Relaxed structures: amorphous Co74Ta17Cu9

A learned potential made each cell by melting and quenching, and DFT then relaxed it at 0 K.

A cell of the glass, with its volume free (74 Co, 9 Cu and 17 Ta atoms), relaxed in r2SCAN:
100
Lattice="10.6727 0 0 0 10.6727 0 0 0 10.6727" pbc="T T T"
Cu 1.998 6.96 0.074
Co 4.569 7.334 0.055
Co 5.635 9.359 0.285
Cu 8.332 9.549 0.291
Co 4.097 0.596 0.426
Cu 6.568 0.848 0.647
Ta 2.947 2.759 0.582
Co 10.082 7.769 0.57
Co 10.19 5.51 0.758
Co 7.968 4.747 1.007
Co 3.253 9.09 1.026
Co 0.553 2.038 1.149
Ta 7.167 7.486 1.33
Ta 5.863 3.285 1.377
Cu 10.371 10.417 1.43
Co 5.361 5.688 1.473
Co 1.659 4.848 1.567
Cu 8.667 2.212 1.787
Co 1.208 8.611 1.824
Co 2.231 0.358 2.176
Co 3.054 6.691 2.192
Cu 7.892 10.545 2.4
Co 4.95 7.968 2.512
Co 9.305 8.537 2.533
Co 10.297 3.978 2.605
Ta 5.105 10.41 2.632
Co 3.755 4.44 2.733
Co 4.06 2.015 2.817
Co 0.416 6.699 2.767
Co 8.713 6.197 2.858
Co 1.829 2.851 3
Co 6.568 1.808 3.213
Co 0.111 1.2 3.313
Co 2.85 8.819 3.506
Ta 7.961 3.958 3.831
Ta 5.872 5.978 3.804
Co 1.77 5.109 3.935
Co 7.174 8.304 3.861
Co 0.647 9.499 3.898
Co 8.847 1.685 4.374
Co 5.315 3.524 4.382
Co 9.136 10.016 4.373
Co 3.519 6.644 4.509
Co 9.563 7.681 4.589
Co 6.9 10.566 4.631
Ta 2.455 0.74 4.66
Co 10.191 5.412 4.662
Co 4.867 1.199 4.92
Ta 0.325 3.118 5.148
Co 3.076 3.289 5.059
Co 1.203 7.319 5.102
Ta 4.788 9.075 5.151
Co 7.892 6.185 5.304
Co 6.952 2.258 5.581
Co 0.12 0.605 5.708
Co 2.11 9.31 5.991
Co 5.663 6.913 6.083
Co 8.936 3.963 6.348
Co 6.54 4.489 6.293
Co 4.222 4.98 6.297
Co 1.855 5.426 6.3
Co 10.345 9.059 6.312
Ta 7.676 8.644 6.415
Co 8.444 0.36 6.461
Co 3.377 7.482 6.728
Co 6.047 0.354 6.77
Co 1.947 2.175 6.89
Co 4.701 2.486 6.932
Ta 9.825 6.433 6.918
Co 3.697 0.149 6.961
Co 5.385 8.874 7.616
Ta 9.7 1.985 7.766
Co 7.031 2.433 7.846
Cu 0.382 4.209 7.843
Co 7.249 6.479 7.758
Co 1.238 7.884 7.773
Ta 1.126 10.644 7.968
Cu 3.088 3.759 8.361
Co 5.531 4.397 8.376
Co 4.837 6.651 8.433
Co 2.564 6.096 8.512
Ta 9.486 8.793 8.657
Ta 7.515 0.07 8.849
Ta 8.349 4.527 8.774
Co 3.185 1.373 8.892
Co 5.13 0.199 9.002
Ta 3.316 9.003 9.084
Co 0.142 6.367 9.238
Co 1.121 2.354 9.31
Co 6.735 8.155 9.351
Co 5.186 2.526 9.691
Co 10.007 0.621 9.882
Co 8.578 6.703 9.863
Co 1.424 4.572 10.022
Co 0.902 9.029 10.046
Co 6.356 5.739 10.075
Cu 7.84 2.429 10.166
Co 3.841 5.03 10.442
Co 9.988 3.426 10.453
Co 1.745 0.366 10.557

A cell of the glass, with its volume free (74 Co, 9 Cu and 17 Ta atoms), relaxed in r2SCAN:
100
Lattice="10.6663 0 0 0 10.6663 0 0 0 10.6663" pbc="T T T"
Co 1.06 5.602 0.148
Cu 7.019 6.599 0.142
Co 2.458 1.113 0.232
Co 4.863 0.592 0.423
Cu 3.894 2.977 0.546
Ta 0.748 8.202 0.605
Ta 10.531 1.862 0.829
Co 4.685 6.953 0.758
Co 9.644 10.04 0.885
Cu 7.129 4.378 1.037
Co 9.767 4.363 1.032
Ta 7.501 0.702 1.136
Co 3.193 9.448 1.147
Cu 6.184 8.617 1.533
Co 8.601 7.833 1.586
Co 4.708 4.792 1.72
Co 2.649 6.571 1.693
Ta 1.988 4.07 2.052
Co 1.171 10.512 2.07
Co 5.522 2.311 2.218
Co 8.323 2.778 2.259
Co 10.661 6.385 2.348
Co 3.315 1.358 2.384
Co 6.544 6.356 2.484
Co 8.552 5.149 2.855
Co 10.145 8.958 2.901
Co 1.723 8.27 3.033
Ta 5.268 10.44 2.953
Co 4.073 8.245 3.057
Co 7.83 9.663 3.067
Co 10.418 3.415 3.16
Co 1.314 1.796 3.445
Co 6.391 3.997 3.44
Ta 9.551 0.838 3.546
Co 7.141 1.445 3.831
Co 3.742 3.469 3.814
Ta 4.454 6.013 3.842
Co 1.83 5.863 3.883
Co 8.575 7.282 3.886
Co 2.842 10.209 3.945
Co 6.257 8.098 4.149
Co 10.175 5.182 4.562
Co 0.106 7.495 4.573
Co 4.875 1.545 4.661
Co 7.04 5.845 4.804
Co 0.578 10.048 4.853
Ta 8.394 3.42 5.124
Co 1.527 3.78 5.077
Co 2.642 1.49 5.246
Co 9.019 9.176 5.204
Co 4.542 9.289 5.404
Ta 2.537 7.834 5.493
Co 5.488 4.162 5.585
Ta 6.756 10.334 5.563
Co 3.255 5.145 5.836
Co 8.802 0.873 5.979
Ta 0.295 1.945 6.124
Co 6.551 2.094 6.216
Cu 0.986 5.944 6.268
Co 9.125 6.286 6.329
Co 4.987 6.877 6.252
Co 7.266 7.71 6.278
Co 3.839 2.844 6.628
Cu 2.277 10.209 6.57
Cu 10.64 8.314 6.775
Co 10.085 4.19 6.971
Cu 4.519 0.502 7.072
Co 6.928 5.346 7.053
Co 8.438 9.534 7.544
Co 10.606 10.568 7.602
Co 3.832 8.676 7.711
Co 6.063 9.135 7.725
Co 8.548 2.573 7.76
Co 4.517 4.786 7.824
Co 2.868 6.511 7.83
Ta 1.913 3.997 7.877
Co 2.165 1.465 8.043
Co 6.186 3.221 8.099
Co 8.169 7.233 8.428
Co 1.607 8.849 8.486
Ta 0.344 6.573 8.641
Ta 6.634 0.765 8.723
Co 0.01 2.009 8.738
Ta 5.495 6.904 8.76
Co 4.169 2.272 8.981
Ta 7.956 4.795 9.183
Co 9.98 8.813 9.215
Co 3.292 10.395 9.234
Co 9.063 0.454 9.435
Cu 10.362 4.191 9.418
Co 5.419 4.679 10.005
Co 2.944 7.643 9.964
Co 5.019 9.098 10.037
Co 0.804 10.558 9.951
Co 3.202 5.255 10.079
Ta 7.601 9.022 10.06
Co 8.486 2.623 10.285
Co 1.712 3.207 10.303
Co 6.188 2.491 10.509
Co 9.431 6.513 10.553

A cell of the glass, with its volume free (74 Co, 9 Cu and 17 Ta atoms), relaxed in r2SCAN:
100
Lattice="10.6654 0 0 0 10.6654 0 0 0 10.6654" pbc="T T T"
Co 2.16 6.75 0.218
Co 0.609 10.428 0.178
Co 3.622 2.677 0.292
Cu 8.684 6.96 0.321
Co 5.722 1.642 0.529
Co 7.231 8.754 0.692
Co 6.249 6.126 0.824
Co 10.109 3.56 1.205
Ta 3.085 0.229 1.265
Co 1.277 2.036 1.258
Co 7.543 0.41 1.378
Co 2.186 4.544 1.391
Co 1.157 8.492 1.395
Co 9.487 9.12 1.441
Co 5.365 10.1 1.367
Co 9.646 1.194 1.564
Co 4.017 6.152 1.664
Co 3.432 8.436 1.698
Co 7.522 2.84 1.796
Co 4.976 3.961 1.847
Ta 10.367 5.981 2.071
Co 7.912 5.137 2.18
Co 5.669 7.928 2.242
Co 0.727 10.46 2.54
Co 3.02 2.667 2.732
Co 1.97 6.626 2.801
Co 8.101 7.472 2.761
Ta 5.445 1.591 3.135
Co 7.15 9.62 3.074
Co 5.877 5.827 3.192
Co 0.341 2.016 3.4
Co 10.541 8.129 3.388
Co 1.026 4.245 3.488
Co 9.338 10.227 3.626
Co 2.67 0.643 3.694
Co 8.018 1.434 3.695
Co 2.083 8.879 3.771
Ta 9.117 3.684 3.881
Co 4.007 7.209 3.861
Co 6.485 3.724 3.978
Ta 4.59 9.648 3.968
Ta 3.518 4.747 4.11
Co 7.859 5.879 4.576
Co 10.162 6.145 4.616
Co 6.311 7.802 4.636
Cu 0.681 0.237 4.966
Co 8.565 8.361 5.053
Co 6.762 10.402 5.172
Cu 1.84 6.852 5.278
Co 4.448 1.177 5.457
Ta 2.156 2.355 5.487
Co 5.391 5.901 5.619
Co 0.161 8.758 5.588
Co 10.096 2.16 5.665
Co 4.792 3.383 5.812
Co 1.147 4.602 5.82
Co 2.681 9.931 5.813
Co 9.106 0.01 5.931
Ta 7.229 2.053 6.044
Cu 3.855 7.813 6.141
Co 7.04 4.445 6.176
Ta 9.508 4.368 6.723
Co 7.815 6.672 6.843
Co 10.466 6.776 6.798
Co 3.413 5.239 6.858
Ta 6.292 8.691 7.04
Co 5.336 0.318 7.287
Co 1.568 8.428 7.402
Co 2.899 0.715 7.512
Co 9.301 8.713 7.495
Ta 0.417 0.039 7.749
Co 7.666 0.085 7.745
Co 0.931 2.706 7.721
Co 9.214 1.807 7.898
Co 5.491 4.444 7.887
Co 5.09 6.751 7.911
Co 3.923 9.248 8.042
Ta 3.511 2.995 8.201
Ta 1.295 5.387 8.28
Cu 7.681 3.794 8.417
Cu 6.109 2.016 8.704
Co 9.221 6.163 8.703
Co 2.997 7.12 8.68
Co 7.702 8.232 9.089
Co 9.962 3.802 9.189
Cu 6.845 5.989 9.223
Cu 4.236 0.516 9.567
Co 1.999 1.246 9.621
Ta 0.149 8.032 9.562
Co 6.365 10.239 9.672
Co 2.453 9.186 9.941
Ta 8.962 10.326 9.892
Co 10.497 1.788 9.962
Co 1.536 3.589 10.044
Ta 4.011 5.163 9.963
Cu 8.091 2.139 10.218
Ta 4.886 8.123 10.255
Co 6.115 3.842 10.416
Co 0.067 5.56 10.464
Co 8.357 4.616 10.65

A cell of the glass, with its volume free (74 Co, 9 Cu and 17 Ta atoms), relaxed in r2SCAN:
100
Lattice="10.6668 0 0 0 10.6668 0 0 0 10.6668" pbc="T T T"
Co 0.474 7.092 0.003
Co 4.853 0.153 0.08
Co 6.914 1.152 0.072
Co 7.502 3.965 0.117
Co 3.333 4.032 0.388
Ta 6.843 6.443 0.403
Ta 10.462 9.566 0.442
Co 7.922 9.584 0.577
Co 2.914 1.718 0.668
Ta 9.751 5.023 0.878
Co 2.418 8.17 0.932
Co 9.077 7.546 0.953
Cu 5.085 8.303 1.232
Co 0.543 1.16 1.324
Co 5.544 4.427 1.295
Co 1.876 5.772 1.426
Co 1.201 3.575 1.771
Co 8.795 0.573 1.898
Co 7.323 2.408 2.03
Co 4.061 6.056 1.993
Co 3.696 10.23 1.961
Ta 4.799 2.072 2.135
Co 6.238 10.636 2.094
Co 9.709 2.756 2.353
Cu 0.582 7.515 2.434
Co 1.464 9.937 2.415
Co 7.766 4.667 2.494
Co 7.346 8.523 2.467
Co 3.33 3.959 2.837
Co 2.308 1.607 2.938
Co 8.699 6.646 2.965
Co 9.586 9.156 3.001
Ta 3.238 7.979 3.427
Co 10.11 4.773 3.498
Ta 6.092 6.528 3.456
Co 5.837 3.902 3.666
Co 5.507 9.053 3.731
Cu 1.687 5.614 3.828
Ta 10.425 0.804 3.954
Co 4.074 0.211 4.113
Co 6.075 1.409 4.145
Cu 7.885 10.548 4.064
Co 1.256 3.216 4.275
Ta 8.272 3 4.458
Co 1.075 9.178 4.542
Co 4.069 5.563 4.57
Cu 10.348 7.236 4.592
Co 7.759 8.126 4.81
Co 2.062 0.815 5.092
Ta 4.023 2.888 5.089
Co 8.276 5.591 5.101
Co 4.802 7.877 5.648
Co 9.541 9.351 5.559
Co 2.385 6.909 5.687
Co 3.064 9.416 5.741
Cu 6.136 10.221 5.758
Co 10.546 2.438 5.886
Co 6.344 4.388 5.929
Ta 10.589 5.255 6.036
Co 2.352 4.457 6.11
Co 6.46 2.125 6.262
Co 6.62 6.777 6.278
Co 0.409 0.074 6.609
Co 4.18 0.794 6.575
Ta 8.532 0.76 6.572
Co 8.715 3.612 6.843
Co 9.09 7.335 6.769
Co 0.849 8.172 6.793
Ta 4.434 5.524 7.14
Ta 2.013 2.044 7.238
Cu 7.397 9.003 7.407
Co 4.843 9.453 7.641
Co 4.78 2.932 7.732
Co 3.289 7.815 7.667
Co 0.592 3.96 7.865
Co 2.42 10.098 7.864
Co 1.853 6.065 7.965
Ta 7.747 5.594 8.145
Co 9.931 9.217 8.116
Co 9.945 1.951 8.205
Co 6.003 0.677 8.282
Co 10.314 6.413 8.569
Ta 7.367 2.725 8.664
Co 2.976 4.005 8.707
Cu 5.728 7.282 8.664
Co 3.576 1.145 9.014
Co 8.421 0.055 9.149
Co 0.573 0.307 9.114
Co 1.468 8.419 9.18
Co 9.501 4.123 9.269
Co 5.512 4.783 9.408
Co 8.413 7.873 9.403
Co 6.354 9.39 9.642
Co 3.948 8.916 9.711
Ta 1.067 2.628 10.021
Co 1.15 5.025 9.972
Ta 3.556 6.413 10.014
Co 5.091 2.592 10.178
Cu 9.224 2.026 10.641
Co 2.29 10.331 10.566
